Relaxed crystal structures

Cs2Li2GeO4 (P-1), relaxed in PBE:
{"group": "P-1", "cell": {"a": 5.73, "b": 5.877, "c": 9.686, "alpha": 84.49, "beta": 76.75, "gamma": 86.61}, "sites": [["Cs", "2i", 0.0143, 0.1436, 0.2937], ["Cs", "2i", 0.2842, 0.7338, 0.012], ["Li", "2i", 0.194, 0.586, 0.421], ["Li", "2i", 0.4353, 0.1862, 0.4399], ["Ge", "2i", 0.3638, 0.3183, 0.7031], ["O", "2i", 0.1455, 0.362, 0.5929], ["O", "2i", 0.2366, 0.1983, 0.8763], ["O", "2i", 0.4029, 0.8611, 0.4007], ["O", "2i", 0.4797, 0.4288, 0.2901]]}
